Relaxed structures from a DFT study of the ligand transfer O* + COCl2 → O-COCl* + Cl*, which hands Cl to a top Zn atom (originally bonded to 3 O) on bare wurtzite ZnO(10-10)

They can include metastable forms and reference structures, such as a clean host or a free molecule. Learned potentials proposed many of the starting structures, and made any amorphous part.

A slab (CCl2O65Zn64), relaxed in r2SCAN+rVV10 with the first 64 atoms held:
132
Lattice="12.232 0 0 -5.4269 10.9622 0 0 0 27.5" pbc="T T F"
O 2.527 0.332 6
O 8.643 0.332 6
O 4.228 3.072 6
O 10.344 3.072 6
O -0.187 5.813 6
O 5.929 5.813 6
O 1.514 8.554 6
O 7.63 8.554 6
Zn 0.992 1.289 6.344
Zn 7.108 1.289 6.344
Zn 2.693 4.03 6.344
Zn 8.809 4.03 6.344
Zn -1.722 6.77 6.344
Zn 4.394 6.77 6.344
Zn -0.02 9.511 6.344
Zn 6.096 9.511 6.344
Zn 3.892 1.382 6.815
Zn 10.008 1.382 6.815
Zn -0.522 4.123 6.815
Zn 5.593 4.123 6.815
Zn 1.179 6.863 6.815
Zn 7.295 6.863 6.815
Zn -3.236 9.604 6.815
Zn 2.88 9.604 6.815
O 5.562 0.35 6.964
O 11.678 0.35 6.964
O 1.147 3.091 6.964
O 7.263 3.091 6.964
O 2.848 5.832 6.964
O 8.964 5.832 6.964
O -1.566 8.572 6.964
O 4.55 8.572 6.964
O 3.349 1.715 8.765
O 9.465 1.715 8.765
O -1.066 4.455 8.765
O 5.05 4.455 8.765
O 0.635 7.196 8.765
O 6.751 7.196 8.765
O -3.779 9.936 8.765
O 2.336 9.936 8.765
Zn 6.102 0.01 8.878
Zn 12.218 0.01 8.878
Zn 1.687 2.75 8.878
Zn 7.803 2.75 8.878
Zn 3.389 5.491 8.878
Zn 9.505 5.491 8.878
Zn -1.026 8.231 8.878
Zn 5.09 8.231 8.878
Zn 3.021 0.02 9.675
Zn 9.136 0.02 9.675
Zn 4.722 2.76 9.675
Zn 10.838 2.76 9.675
Zn 0.307 5.501 9.675
Zn 6.423 5.501 9.675
Zn 2.008 8.242 9.675
Zn 8.124 8.242 9.675
O 0.285 1.722 9.758
O 6.401 1.722 9.758
O 1.986 4.463 9.758
O 8.102 4.463 9.758
O -2.428 7.203 9.758
O 3.688 7.203 9.758
O -0.727 9.944 9.758
O 5.389 9.944 9.758
O 5.876 5.827 11.537
O 7.611 8.575 11.543
O 2.509 0.307 11.591
O 8.61 0.38 11.564
Zn 0.84 1.367 11.634
Zn 6.912 1.382 11.62
O 4.226 3.099 11.597
O 10.324 3.073 11.556
Zn 2.529 4.125 11.633
Zn 8.662 4.104 11.6
O -0.214 5.818 11.566
Zn -1.876 6.886 11.626
Zn 4.216 6.888 11.639
O 1.463 8.577 11.558
Zn 5.935 9.605 11.635
Zn -0.224 9.619 11.656
Zn 7.304 6.848 12.403
Zn 2.857 9.624 12.433
Zn 3.883 1.381 12.468
Zn 10.06 1.365 12.458
O 1.163 3.069 12.536
O 7.235 3.124 12.511
Zn -0.504 4.088 12.454
Zn 5.574 4.192 12.527
O 2.848 5.823 12.547
O 8.968 5.793 12.508
Zn 1.175 6.866 12.451
O 4.52 8.596 12.518
Zn -3.271 9.565 12.546
O 11.703 0.328 12.555
O 5.56 0.354 12.573
O -1.576 8.558 12.577
O 6.773 7.17 14.214
O 9.445 1.739 14.332
Zn 7.712 2.566 14.283
O -1.081 4.47 14.329
Zn -2.642 5.623 14.343
O 3.333 1.714 14.39
O 0.643 7.215 14.371
Zn 5.145 8.26 14.428
O 2.324 9.939 14.359
Zn -0.017 0.036 14.527
Zn 1.63 2.738 14.497
O 5.151 4.497 14.492
Zn 3.384 5.468 14.474
Zn -1.063 8.236 14.542
O -3.819 9.868 14.46
Zn 0.642 10.952 14.53
Zn 4.848 2.68 15.03
Zn 0.475 5.397 14.957
Zn 2.235 8.117 14.956
Zn -2.289 10.86 15.008
Zn 3.877 10.891 14.958
Zn -1.337 2.741 15.246
O 0.235 1.748 15.307
O 6.41 1.716 15.328
O 2.016 4.436 15.29
O -2.446 7.189 15.323
O 3.789 7.163 15.254
Zn 8.122 8.104 15.332
O -0.728 9.933 15.346
O 5.402 9.934 15.293
Zn 6.259 5.756 15.443
O 8.13 4.405 15.474
C 8.566 3.886 16.571
O 9.68 3.422 16.776
Cl 6.89 7.115 17.158
Cl 7.388 3.79 17.86
